Relaxed point defects in MgCd2Se2S (Imm2)

Each is one defect in a periodic cell, named by the atoms that it adds and removes. Nearby atoms may have rearranged, and its site needn't be the most stable one. Unless it was free, the lattice is the bulk crystal's, which may come from another functional.

Cd in place of one S atom (Cd17Mg8S7Se16, charge -2), relaxed in r2SCAN+rVV10:
48
Lattice="0 -8.4166 5.931 0 8.4166 5.931 -12.6604 0 0" pbc="T T T"
Mg -0.336 -0.094 0.288
Cd -10.766 2.559 2.208
Cd -2.33 1.284 2.514
Cd -10.604 -1.847 2.657
Cd -2.043 -2.455 2.908
Mg -6.264 -2.091 2.926
Mg -6.442 2.071 3.062
Se -10.702 0.358 4.077
Se -2.007 3.82 4.114
S -6.181 -4.204 4.181
Se -10.4 -3.99 4.207
S -6.398 -0.046 4.295
S -6.352 4.174 4.301
Se -10.595 4.27 4.365
Se -2.163 -0.33 4.543
Se -1.772 -4.432 4.688
Cd -4.14 4.119 5.643
Cd -8.206 -4.094 5.719
Cd -8.596 0.04 5.657
Cd -4.189 -4.358 5.811
Mg -12.63 0.239 5.768
Cd -8.412 4.227 5.831
Mg -0.066 4.165 5.778
Cd -4.417 -0.098 5.913
Mg -12.14 -3.631 5.981
Cd -0.547 -5.821 7.07
S -0.015 2.189 7.217
S -0.061 6.136 7.227
Se -4.617 -6.504 7.264
Se -8.303 -6.198 7.287
Se -8.474 -2.02 7.344
S -12.527 -1.667 7.275
Se -4.223 6.196 7.318
Se -8.294 6.412 7.303
Se -4.346 -2.264 7.408
Se -8.422 2.086 7.377
Se -4.265 2.079 7.378
Cd -1.957 -2.381 8.601
Cd -2.014 2.009 8.81
Cd -10.682 2.135 8.801
Mg -6.431 -2.191 8.877
Mg -6.337 2.091 8.865
Cd -10.61 -1.863 8.974
S -6.413 -0.049 10.074
Se -2.075 -0.234 10.231
Se -10.828 0.203 10.608
Cd -4.35 -0.161 11.58
Cd -8.4 0.114 11.662

Cd in place of one S atom (Cd17Mg8S7Se16, charge +3, atomic moments summing to 0.5 μB), relaxed in r2SCAN+rVV10:
48
Lattice="0 -8.4166 5.931 0 8.4166 5.931 -12.6604 0 0" pbc="T T T"
Cd -2.067 -2.037 2.697
Cd -10.478 -2.164 2.774
Mg -6.345 -2.103 3.008
Mg -6.316 2.1 2.989
Cd -10.138 2.107 3.137
Cd -2.279 2.107 3.127
S -6.365 -4.221 4.215
S -6.319 0.009 4.221
S -6.324 4.191 4.22
Se -10.579 -4.255 4.392
Se -2.104 -4.23 4.422
Se -10.625 -0.076 4.376
Se -2.023 -0.087 4.432
Se -10.629 4.289 4.375
Se -2.026 4.293 4.442
Mg -12.612 -3.579 5.601
Mg -12.614 7.768 5.595
Cd -8.35 -4.172 5.782
Cd -4.457 -4.081 5.795
Cd -8.341 0.001 5.76
Cd -4.333 0.008 5.764
Cd -8.346 4.216 5.761
Cd -4.341 4.198 5.767
Mg -12.624 0.089 5.941
Mg -12.622 4.111 5.945
Cd -1.664 -6.314 6.163
S -12.644 2.099 7.25
Se -8.286 -6.31 7.303
Se -4.272 -6.314 7.28
Se -8.294 -2.089 7.325
S -12.612 -1.937 7.3
Se -8.362 2.108 7.312
Se -4.318 2.102 7.334
S -12.616 6.138 7.306
Se -8.298 6.304 7.325
Se -4.309 -2.052 7.39
Se -4.315 6.258 7.389
Cd -2.059 -2.179 8.628
Cd -2.075 2.102 8.599
Cd -10.474 -2.039 8.703
Cd -10.572 2.105 8.688
Mg -6.341 -2.113 8.939
Mg -6.354 2.101 8.882
S -6.366 0.006 10.145
Se -10.581 0.048 10.325
Se -2.106 0.018 10.353
Cd -4.458 -0.128 11.726
Cd -8.349 -0.029 11.713

Cd in place of one S atom (Cd17Mg8S7Se16, charge +1, atomic moments summing to 0.4 μB), relaxed in r2SCAN+rVV10:
48
Lattice="0 -8.4166 5.931 0 8.4166 5.931 -12.6604 0 0" pbc="T T T"
Cd -10.838 1.751 2.424
Cd -2.102 -2.075 2.734
Cd -10.523 -2.249 2.84
Cd -2.418 2.327 2.941
Mg -6.397 -2.114 2.96
Mg -6.455 2.078 3.004
Se -10.727 3.934 4.142
S -6.326 -4.216 4.215
S -6.368 -0.024 4.249
S -6.381 4.192 4.235
Se -10.655 -0.085 4.344
Se -2.039 0.077 4.29
Se -2.096 -4.167 4.406
Se -10.635 -4.34 4.489
Se -2.122 4.368 4.501
Mg -0.024 -3.422 5.586
Cd -8.522 4.116 5.623
Cd -4.293 0.023 5.718
Cd -8.304 -4.27 5.797
Cd -4.358 -4.116 5.819
Cd -8.416 -0.004 5.762
Mg -12.624 4.134 5.849
Cd -4.417 4.232 5.839
Mg -0.019 0.161 5.88
Mg -12.347 8 5.887
Cd -0.525 -6.175 6.805
S 0.001 2.148 7.239
Se -8.421 -6.389 7.331
Se -4.49 -6.274 7.312
Se -8.32 -2.135 7.308
S -0.01 -1.821 7.314
Se -8.381 2.104 7.334
S -12.615 6.099 7.298
Se -8.383 6.197 7.274
Se -4.247 -2.023 7.387
Se -4.267 2.094 7.363
Se -4.355 6.363 7.361
Cd -10.541 -2.259 8.691
Cd -10.617 2.027 8.72
Cd -2.026 2.125 8.739
Cd -2.051 -1.966 8.83
Mg -6.317 -2.122 8.894
Mg -6.33 2.093 8.88
S -6.248 -0.014 10.139
Se -10.447 -0.12 10.236
Se -1.863 0.143 10.523
Cd -8.236 -0.062 11.702
Cd -4.25 0.025 11.7

Cd in place of one S atom (Cd17Mg8S7Se16, charge -1, atomic moments summing to 0.4 μB), relaxed in r2SCAN+rVV10:
48
Lattice="0 -8.4166 5.931 0 8.4166 5.931 -12.6604 0 0" pbc="T T T"
Mg -0.371 -0.222 0.186
Cd -10.694 2.702 2.317
Cd -2.302 1.233 2.459
Cd -10.592 -1.827 2.674
Mg -6.25 -2.094 2.923
Cd -2.033 -2.437 2.96
Mg -6.431 2.076 3.056
Se -10.72 0.384 4.09
Se -1.982 3.806 4.086
S -6.185 -4.204 4.185
Se -10.386 -3.98 4.21
S -6.394 -0.042 4.29
S -6.343 4.186 4.292
Se -10.574 4.349 4.431
Se -2.176 -0.306 4.546
Se -1.759 -4.463 4.694
Cd -8.589 0.063 5.639
Cd -4.124 4.118 5.605
Cd -8.2 -4.091 5.728
Cd -4.187 -4.347 5.794
Mg -12.641 0.202 5.786
Mg -0.076 4.146 5.786
Cd -4.43 -0.086 5.918
Cd -8.362 4.246 5.86
Mg -12.143 -3.67 5.966
Cd -0.404 -5.972 7.045
S -0.023 2.167 7.218
Se -4.583 -6.483 7.276
Se -8.302 -6.196 7.29
Se -8.491 -2 7.331
S -12.583 -1.728 7.278
S -0.064 6.097 7.265
Se -4.194 6.169 7.325
Se -8.289 6.437 7.313
Se -4.364 -2.261 7.391
Se -8.422 2.089 7.372
Se -4.26 2.101 7.365
Cd -2.018 -2.363 8.641
Cd -2.017 2.002 8.793
Cd -10.682 2.173 8.783
Mg -6.445 -2.176 8.869
Cd -10.638 -1.85 8.936
Mg -6.334 2.096 8.861
S -6.432 -0.041 10.082
Se -2.158 -0.223 10.219
Se -10.855 0.218 10.573
Cd -4.407 -0.164 11.622
Cd -8.434 0.119 11.653

Cd in place of one Se atom (Cd17Mg8S8Se15, charge +4), relaxed in r2SCAN+rVV10:
48
Lattice="0 -8.4166 5.931 0 8.4166 5.931 -12.6604 0 0" pbc="T T T"
Cd -10.462 -2.667 2.468
Cd -10.469 2.663 2.472
Cd -2.263 -2.315 2.84
Cd -0.025 -0.014 2.838
Cd -2.264 2.298 2.85
Mg -6.298 -2.111 3.006
Mg -6.302 2.12 3.005
S -6.265 -4.209 4.198
S -6.328 0.005 4.233
S -6.27 4.219 4.196
Se -2.012 -0.01 4.44
Se -2.059 -4.261 4.485
Se -10.572 -4.22 4.479
Se -10.575 4.22 4.478
Se -2.062 4.247 4.491
Cd -8.221 -4.226 5.727
Cd -8.223 4.258 5.727
Cd -4.349 -4.241 5.811
Cd -4.356 4.246 5.811
Mg -0.008 -4.142 5.891
Cd -4.474 0.004 5.914
Mg -0.009 4.12 5.893
Cd -7.929 0.015 6.13
Mg -0.507 -0.014 6.498
Se -4.337 -6.375 7.32
S 0 -6.41 7.262
Se -8.275 -6.339 7.318
S -12.607 -2.176 7.289
Se -4.243 -2.13 7.338
S -12.607 2.149 7.284
Se -4.25 2.135 7.34
Se -8.272 6.37 7.319
Se -4.335 6.38 7.317
S 0.001 6.39 7.252
Se -8.362 -2.179 7.359
Se -8.361 2.207 7.359
Cd -2.046 -2.18 8.759
Cd -10.558 -2.091 8.785
Cd -10.558 2.092 8.782
Cd -2.047 2.165 8.752
Mg -6.287 -2.111 8.887
Mg -6.291 2.121 8.892
S -6.29 0.004 10.094
Se -2.043 -0.005 10.218
Se -10.513 0.002 10.307
Mg -12.63 -0.009 11.586
Cd -8.265 0.017 11.629
Cd -4.275 0.005 11.601

Cd in place of one Se atom (Cd17Mg8S8Se15, charge -2), loosely relaxed in r2SCAN+rVV10:
48
Lattice="0 -8.4166 5.931 0 8.4166 5.931 -12.6604 0 0" pbc="T T T"
Se -8.642 2.003 1.576
Cd -10.702 -1.73 2.208
Cd -2.138 2.121 2.693
Cd -2.049 -2.028 2.773
Mg -6.472 1.968 2.935
Mg -6.482 -2.107 3.016
Cd -11.405 1.515 3.101
Se -10.677 4.015 4.221
S -6.216 4.057 4.218
Se -10.547 -3.905 4.287
S -6.347 -0.045 4.34
Se -2.063 4.223 4.277
S -6.372 -4.183 4.354
Se -2.05 -4.101 4.402
Cd -10.073 -0.438 4.39
Se -1.933 0.077 4.371
Cd -8.407 4.054 5.547
Cd -4.217 0.005 5.681
Cd -4.298 -4.158 5.81
Mg -12.559 -4.047 5.834
Mg -12.396 0.3 5.821
Mg -12.654 4.147 5.789
Cd -4.246 4.209 5.8
Cd -8.471 -4.314 5.901
Cd -8.321 -0.061 6.257
S -0.241 6.281 6.915
S -0.18 -6.2 6.991
S -12.552 -1.916 7.097
Se -8.248 6.165 7.089
Se -4.418 -6.338 7.308
S -12.613 2.227 7.299
Se -4.245 -2.052 7.379
Se -4.242 2.095 7.362
Se -4.362 6.305 7.407
Se -8.289 2.239 7.504
Se -8.247 -2.309 7.633
Cd -1.917 -2.061 8.622
Cd -10.622 -2.146 8.8
Cd -2.013 2.199 8.762
Cd -10.571 2.263 8.883
Mg -6.198 -2.178 9.047
Mg -6.24 2.177 8.967
S -6.299 0.023 10.157
Se -2.089 0.022 10.237
Se -10.605 0.028 10.311
Cd -8.329 0.042 11.736
Cd -4.288 -0.048 11.702
Mg -0.046 0.065 11.761

Cd in place of one Se atom (Cd17Mg8S8Se15, charge +1, atomic moments summing to 0.4 μB), relaxed in r2SCAN+rVV10:
48
Lattice="0 -8.4166 5.931 0 8.4166 5.931 -12.6604 0 0" pbc="T T T"
Se -8.516 2.042 1.542
Cd -10.53 -2.443 2.582
Cd -2.134 2.19 2.743
Cd -2.07 -2.092 2.759
Cd -10.925 2.233 2.76
Mg -6.293 -2.141 2.979
Mg -6.383 2.079 2.968
S -6.375 -4.242 4.232
S -6.248 -0.033 4.225
S -6.284 4.165 4.242
Cd -10.285 -0.004 4.26
Se -2.017 0.054 4.291
Se -10.599 -4.235 4.427
Se -2.104 -4.152 4.361
Se -10.642 4.254 4.413
Se -2.038 4.251 4.36
Cd -8.334 4.163 5.705
Cd -8.337 -4.306 5.831
Cd -4.345 -4.197 5.764
Cd -4.219 0.015 5.751
Cd -4.267 4.197 5.776
Mg -0.012 -8.37 5.923
Mg -0.062 -4.102 5.85
Cd -8.085 -0.225 5.942
Mg -0.035 4.269 5.917
Mg -0.233 0.119 6.03
S -0.163 -6.21 7.071
S -12.624 -2.012 7.145
S -12.652 2.184 7.227
S -12.641 6.365 7.227
Se -4.379 -6.307 7.322
Se -4.286 -2.086 7.335
Se -8.382 2.045 7.287
Se -8.289 6.299 7.295
Se -4.299 6.325 7.315
Se -4.276 2.097 7.352
Se -8.334 -2.27 7.499
Cd -10.642 -2.06 8.749
Cd -2.029 -2.08 8.691
Cd -10.594 2.073 8.73
Cd -2.052 2.132 8.771
Mg -6.341 2.094 8.861
Mg -6.26 -2.126 8.968
S -6.344 0.014 10.16
Se -10.624 0.016 10.342
Se -2.033 -0.002 10.302
Cd -8.362 0.046 11.693
Cd -4.295 0.019 11.667

Cd in place of one Se atom (Cd17Mg8S8Se15, charge +3, atomic moments summing to 0.5 μB), relaxed in r2SCAN+rVV10:
48
Lattice="0 -8.4166 5.931 0 8.4166 5.931 -12.6604 0 0" pbc="T T T"
Cd -10.511 -2.47 2.58
Cd -10.513 2.466 2.586
Cd -2.198 -2.24 2.795
Cd -2.196 2.241 2.796
Mg -6.312 -2.121 2.991
Mg -6.312 2.119 2.992
Cd -12.19 -0.004 3.145
S -6.299 -4.214 4.214
S -6.3 -0.001 4.226
S -6.295 4.214 4.212
Se -1.973 -0.001 4.335
Se -2.05 -4.23 4.438
Se -2.047 4.229 4.44
Se -10.603 -4.21 4.458
Se -10.602 4.211 4.458
Cd -8.279 -4.227 5.738
Cd -8.275 4.244 5.733
Cd -4.325 -4.233 5.781
Cd -4.341 0.001 5.825
Cd -4.323 4.232 5.78
Mg -0.022 -4.207 5.926
Mg -0.02 4.199 5.928
Cd -7.894 0.006 6.124
Mg -0.401 -0.004 6.339
S -0.039 -6.399 7.249
S -12.628 -2.158 7.247
S -12.629 2.15 7.249
S -0.042 6.393 7.248
Se -4.342 -6.352 7.318
Se -8.305 -6.344 7.324
Se -4.266 -2.118 7.322
Se -4.271 2.118 7.323
Se -8.304 6.356 7.324
Se -4.343 6.352 7.315
Se -8.385 -2.171 7.371
Se -8.384 2.185 7.367
Cd -2.056 -2.156 8.74
Cd -2.06 2.155 8.738
Cd -10.606 -2.088 8.785
Cd -10.602 2.091 8.783
Mg -6.298 -2.118 8.885
Mg -6.302 2.119 8.888
S -6.315 0 10.102
Se -2.067 0 10.23
Se -10.587 0.002 10.334
Cd -8.307 0.007 11.628
Cd -4.295 0.002 11.626
Mg -0.038 -0.003 11.692

Cd in place of one Se atom (Cd17Mg8S8Se15, charge -1, atomic moments summing to 0.4 μB), relaxed in r2SCAN+rVV10:
48
Lattice="0 -8.4166 5.931 0 8.4166 5.931 -12.6604 0 0" pbc="T T T"
Cd -10.59 -1.45 2.3
Cd -10.744 1.459 2.412
Cd -2.001 2.107 2.741
Cd -1.977 -2.054 2.751
Mg -6.392 2.038 2.95
Mg -6.395 -2.076 2.958
Se -10.624 -3.771 4.213
Se -10.673 3.777 4.2
S -6.331 -4.154 4.269
S -6.369 -0.018 4.298
S -6.284 4.109 4.261
Se -2.085 -4.082 4.422
Se -1.903 0.033 4.389
Se -2.075 4.144 4.4
Cd -10.534 -0.083 4.712
Cd -4.225 0.012 5.644
Cd -8.461 4.051 5.616
Cd -8.466 -4.119 5.699
Cd -4.329 -4.182 5.828
Mg -12.597 -4.063 5.821
Mg -12.614 4.11 5.836
Cd -4.302 4.198 5.837
Cd -8.3 -0.102 6.111
Mg -0.094 0.084 6.256
S -0.116 -6.228 6.964
S -0.081 6.267 6.989
Se -8.28 6.211 7.137
Se -8.368 -6.284 7.231
S -0.006 -2.118 7.323
Se -4.293 -2.048 7.345
Se -4.314 -6.324 7.37
Se -4.28 2.064 7.352
S -0.022 2.22 7.387
Se -4.294 6.332 7.388
Se -8.334 2.172 7.484
Se -8.32 -2.278 7.596
Cd -2.086 -2.174 8.765
Cd -2.105 2.217 8.821
Cd -10.631 -2.278 8.881
Mg -6.274 2.164 8.94
Cd -10.588 2.302 8.873
Mg -6.238 -2.176 8.995
S -6.262 0.009 10.12
Se -10.612 0.01 10.279
Se -2.097 0.004 10.25
Cd -8.303 -0.001 11.624
Cd -4.29 0 11.714
Mg -0.051 0.013 11.75

One interstitial Cd atom (Cd33Mg16S16Se32, charge +2), relaxed in r2SCAN+rVV10:
97
Lattice="0 -8.4166 11.862 0 -8.4166 -11.862 12.6604 -8.4166 0" pbc="T T T"
Se 8.358 -14.73 -10.472
Se 4.263 -10.523 -10.436
Cd 10.587 -14.738 -9.073
Cd 2.008 -10.524 -9.062
Mg 6.349 -14.721 -8.916
Mg 6.314 -10.523 -8.911
S 6.314 -12.628 -7.654
Se 10.62 -16.841 -7.505
Se 2.028 -12.622 -7.464
Se 10.563 -12.618 -7.516
Se 2.028 -8.425 -7.464
Cd 8.394 -16.832 -6.11
Cd 4.303 -12.601 -6.12
Cd 8.327 -12.638 -6.112
Cd 4.303 -8.444 -6.119
Mg 12.527 -12.729 -5.951
Mg 12.629 -16.853 -5.949
S 12.635 -18.941 -4.685
S 12.619 -14.764 -4.662
Se 8.344 -18.939 -4.54
Se 4.274 -14.675 -4.487
Se 8.342 -14.735 -4.534
Se 4.274 -10.523 -4.519
Se 8.349 -10.522 -4.548
Se 4.273 -6.37 -4.486
Cd 10.601 -18.939 -3.163
Cd 1.994 -14.71 -3.156
Cd 2.009 -10.523 -3.168
Cd 1.992 -6.336 -3.154
Cd 10.575 -14.758 -3.141
Mg 6.334 -14.72 -2.969
Mg 6.318 -10.523 -2.99
Cd 10.475 -10.523 -3.034
Mg 6.334 -6.328 -2.969
Mg 6.409 -18.94 -2.908
S 6.308 -16.827 -1.715
S 6.336 -12.62 -1.719
S 6.336 -8.427 -1.717
Se 10.591 -21.029 -1.564
Se 10.591 -16.85 -1.563
Se 10.617 -12.657 -1.554
Se 2.027 -12.618 -1.565
Se 2.026 -8.429 -1.564
Se 10.618 -8.388 -1.555
Se 2.042 -16.755 -1.486
Se 2.041 -4.29 -1.486
Cd 8.347 -21.046 -0.183
Cd 8.347 -16.833 -0.183
Cd 4.293 -12.621 -0.22
Cd 8.352 -12.626 -0.177
Cd 4.293 -8.424 -0.219
Cd 8.353 -8.42 -0.177
Cd 4.326 -16.832 -0.135
Cd 4.326 -4.213 -0.135
Mg 12.637 -21.044 -0.045
Mg 12.637 -16.838 -0.044
Mg 12.626 -12.634 0.01
Mg 12.627 -8.414 0.009
S 12.616 -18.941 1.24
S 12.656 -10.524 1.25
S 12.622 -23.13 1.256
S 12.622 -14.751 1.257
Se 8.324 -18.939 1.389
Se 4.312 -14.697 1.408
Se 8.358 -14.732 1.39
Se 4.311 -10.523 1.388
Se 8.377 -10.523 1.396
Se 4.312 -6.347 1.408
Cd 2.032 -10.524 2.634
Cd 2.034 -14.906 2.659
Cd 2.034 -6.143 2.66
Cd 10.573 -18.94 2.751
Cd 10.587 -14.725 2.79
Cd 10.62 -10.523 2.777
Mg 6.349 -14.741 2.945
Mg 6.344 -10.524 2.928
S 6.313 -16.834 4.208
S 6.366 -12.624 4.198
S 6.365 -8.423 4.198
Se 10.563 -16.845 4.346
Se 2.035 -12.696 4.359
Se 10.621 -12.621 4.357
Se 2.033 -8.353 4.36
Cd 8.327 -16.824 5.749
Cd 4.443 -12.777 5.774
Cd 8.395 -12.63 5.752
Cd 2.161 -10.525 5.836
Cd 4.441 -8.268 5.772
Mg 12.525 -16.739 5.913
Mg 12.629 -12.614 5.913
S 12.619 -14.702 7.2
S -0.001 -10.525 7.217
Se 8.342 -14.728 7.328
Se 4.288 -10.522 7.372
Cd 10.575 -14.703 8.721
Cd 1.991 -10.523 9.023
S 6.309 -12.636 10.147

One Cd vacancy (Cd31Mg16S16Se32, charge -2), relaxed in r2SCAN+rVV10:
95
Lattice="0 -8.4166 11.862 0 -8.4166 -11.862 12.6604 -8.4166 0" pbc="T T T"
Se 8.381 -14.728 -10.421
Se 4.275 -10.531 -10.433
Cd 10.656 -14.729 -9.048
Cd 2.038 -10.4 -8.956
Mg 6.328 -14.712 -8.877
S 6.318 -12.611 -7.619
Se 10.658 -16.833 -7.452
Se 2.075 -12.607 -7.463
Se 10.63 -12.618 -7.46
Se 2.265 -8.417 -7.337
Cd 8.388 -16.833 -6.081
Cd 8.349 -12.593 -6.092
Cd 4.312 -12.446 -5.993
Mg 0.14 -8.417 -5.995
Mg 0.034 -12.609 -5.934
S 0.045 -10.513 -4.657
Se 4.334 -10.246 -4.654
Se 4.334 -6.588 -4.655
S 0.044 -6.321 -4.658
Se 8.392 -18.949 -4.502
Se 4.306 -14.689 -4.532
Se 8.391 -14.717 -4.502
Se 8.377 -10.497 -4.501
Cd 2.204 -10.502 -3.223
Cd 2.203 -6.332 -3.224
Cd 10.678 -18.933 -3.142
Cd 2.064 -14.711 -3.126
Cd 10.677 -14.732 -3.143
Cd 10.628 -10.518 -3.135
Mg 6.334 -14.721 -2.973
Mg 6.246 -10.505 -3.04
Mg 6.246 -6.329 -3.041
S 6.333 -16.833 -1.703
S 6.33 -12.608 -1.713
S 6.339 -8.417 -1.694
Se 2.057 -16.833 -1.55
Se 2.047 -12.587 -1.566
Se 2.032 -8.416 -1.564
Se 2.047 -4.247 -1.567
Se 10.636 -21.04 -1.538
Se 10.621 -16.832 -1.536
Se 10.635 -12.626 -1.538
Se 10.636 -8.416 -1.53
Cd 8.36 -21.051 -0.172
Cd 4.296 -12.635 -0.168
Cd 8.36 -12.615 -0.172
Cd 4.285 -8.416 -0.192
Cd 8.357 -8.416 -0.162
Cd 4.296 -4.197 -0.168
Cd 4.309 -16.833 -0.131
Cd 8.358 -16.833 -0.143
Mg 0.023 -16.834 0.011
Mg 0.026 -12.626 0.003
Mg 0.02 -8.417 -0.006
Mg 0.026 -4.209 0.002
S 0.033 -14.727 1.282
S 0.009 -10.52 1.283
S 0.009 -6.314 1.283
S 0.033 -2.107 1.281
Se 8.355 -18.952 1.427
Se 4.275 -14.718 1.429
Se 8.355 -14.714 1.427
Se 4.3 -10.517 1.42
Se 8.381 -10.521 1.441
Se 4.3 -6.315 1.42
Cd 10.616 -18.923 2.809
Cd 10.616 -14.742 2.809
Cd 2.052 -10.549 2.824
Cd 10.656 -10.519 2.814
Cd 2.052 -6.284 2.824
Cd 2.039 -14.85 2.908
Mg 6.305 -18.864 3.016
Mg 6.305 -14.803 3.016
Mg 6.328 -10.539 2.985
S 6.318 -12.639 4.243
S 6.342 -8.417 4.248
S 6.246 -16.833 4.264
Se 10.606 -16.833 4.417
Se 2.076 -12.642 4.4
Se 10.63 -12.631 4.402
Se 2.052 -8.416 4.39
Cd 8.238 -16.833 5.702
Cd 8.349 -12.656 5.77
Cd 4.303 -8.416 5.793
Cd 4.313 -12.803 5.87
Mg 0.034 -12.641 5.928
Mg 0.005 -8.417 5.927
S 0.018 -10.523 7.203
S 0.018 -6.31 7.203
Se 4.307 -10.56 7.331
Se 8.377 -14.752 7.361
Cd 10.628 -14.731 8.727
Cd 2.064 -10.538 8.736
Mg 6.334 -10.53 8.889
S 6.33 -12.643 10.149

One Mg vacancy (Cd32Mg15S16Se32, charge -2), relaxed in r2SCAN+rVV10:
95
Lattice="0 -8.4166 11.862 0 -8.4166 -11.862 12.6604 -8.4166 0" pbc="T T T"
Se 8.373 -14.756 -10.473
Se 4.285 -10.492 -10.473
Cd 10.718 -14.733 -9.191
Cd 1.94 -10.516 -9.19
S 6.329 -12.625 -7.657
Se 10.626 -16.834 -7.554
Se 2.032 -8.416 -7.554
Se 10.621 -12.654 -7.509
Se 2.037 -12.595 -7.508
Cd 8.391 -16.833 -6.165
Cd 4.267 -8.416 -6.165
Cd 4.282 -12.636 -6.124
Cd 8.375 -12.614 -6.124
Mg -0.001 -8.417 -6.01
S 12.659 -18.93 -4.709
S 12.659 -14.738 -4.709
Se 8.357 -18.927 -4.551
Se 8.358 -14.739 -4.551
Se 4.3 -10.51 -4.551
Se 4.3 -6.322 -4.551
Se 4.262 -14.728 -4.517
Se 8.397 -10.521 -4.516
Cd 10.622 -18.949 -3.171
Cd 10.622 -14.716 -3.171
Cd 2.036 -10.533 -3.171
Cd 2.036 -6.3 -3.171
Cd 2.01 -14.851 -3.066
Cd 10.648 -10.399 -3.065
Mg 6.319 -14.734 -2.997
Mg 6.339 -10.516 -2.997
S 6.308 -16.833 -1.714
S 6.329 -12.625 -1.721
S 6.35 -8.417 -1.714
Se 10.623 -21.042 -1.593
Se 10.608 -16.833 -1.585
Se 2.035 -12.626 -1.593
Se 10.623 -12.624 -1.593
Se 2.049 -8.417 -1.585
Se 2.034 -4.207 -1.592
Se 1.828 -16.832 -1.422
Se 10.83 -8.416 -1.422
Cd 4.152 -16.832 -0.286
Cd 8.506 -8.417 -0.286
Cd 8.385 -21.07 -0.191
Cd 8.346 -16.833 -0.191
Cd 4.273 -12.653 -0.191
Cd 8.385 -12.596 -0.191
Cd 4.311 -8.416 -0.191
Cd 4.273 -4.178 -0.191
Mg 12.659 -16.835 -0.052
Mg -0.001 -12.629 -0.012
Mg 12.659 -12.624 -0.012
S 12.659 -18.912 1.239
S 0 -14.705 1.154
S 12.658 -10.549 1.155
S -0.001 -6.341 1.239
Se 8.376 -18.946 1.392
Se 4.286 -14.755 1.389
Se 8.376 -14.72 1.392
Se 4.282 -10.528 1.392
Se 8.372 -10.493 1.389
Se 4.282 -6.303 1.392
Cd 1.942 -14.731 2.673
Cd 10.716 -10.518 2.672
Cd 10.634 -18.955 2.786
Cd 10.635 -14.712 2.786
Cd 2.023 -10.537 2.786
Cd 2.024 -6.294 2.786
Mg 6.318 -18.938 2.918
Mg 6.318 -14.729 2.918
Mg 6.34 -10.522 2.918
Mg 6.34 -6.312 2.918
S 6.339 -16.833 4.199
S 6.329 -12.625 4.206
S 6.319 -8.417 4.199
Se 10.621 -16.834 4.362
Se 2.037 -12.652 4.354
Se 10.621 -12.596 4.354
Se 2.037 -8.416 4.362
Cd 4.283 -12.613 5.739
Cd 8.375 -12.636 5.739
Cd 8.364 -16.833 5.756
Cd 4.294 -8.417 5.756
Mg 12.659 -21.023 5.906
Mg -0.001 -8.417 5.927
Mg -0.001 -4.228 5.906
S 12.659 -18.937 7.189
S 12.659 -14.731 7.189
Se 8.396 -14.728 7.346
Se 4.262 -10.521 7.346
Cd 10.648 -14.85 8.797
Cd 2.01 -10.399 8.797
Mg 6.339 -14.734 8.865
Mg 6.319 -10.516 8.866
S 6.329 -12.625 10.141
